Relaxed crystal structures

Mg4Os2Be (I4/mmm), relaxed in r2SCAN+rVV10:
{"group": "I4/mmm", "cell": {"a": 4.276, "c": 14.149}, "sites": [["Mg", "4e", 0, 0, 0.3859], ["Be", "2a", 0, 0, 0], ["Os", "4c", 0, 0.5, 0], ["Mg", "4e", 0, 0, 0.1632]]}

Mg4Ni2Be (I4/mmm), relaxed in r2SCAN+rVV10:
{"group": "I4/mmm", "cell": {"a": 4.076, "c": 14.214}, "sites": [["Mg", "4e", 0, 0, 0.3928], ["Be", "2a", 0, 0, 0], ["Ni", "4c", 0, 0.5, 0], ["Mg", "4e", 0, 0, 0.1762]]}

Na4Pt2Be (I4/mmm), relaxed in r2SCAN+rVV10:
{"group": "I4/mmm", "cell": {"a": 4.331, "c": 16.521}, "sites": [["Na", "4e", 0, 0, 0.3878], ["Be", "2a", 0, 0, 0], ["Pt", "4c", 0, 0.5, 0], ["Na", "4e", 0, 0, 0.1633]]}

Y2Ni2BeGe2 (I4/mmm), relaxed in r2SCAN+rVV10:
{"group": "I4/mmm", "cell": {"a": 4.011, "c": 14.544}, "sites": [["Ge", "4e", 0, 0, 0.3955], ["Be", "2a", 0, 0, 0], ["Ni", "4c", 0, 0.5, 0], ["Y", "4e", 0, 0, 0.1772]]}

K2Ni2Te2F (I4/mmm), relaxed in r2SCAN+rVV10:
{"group": "I4/mmm", "cell": {"a": 4.442, "c": 16.535}, "sites": [["Te", "4e", 0, 0, 0.3949], ["F", "2a", 0, 0, 0], ["Ni", "4c", 0, 0.5, 0], ["K", "4e", 0, 0, 0.1694]]}
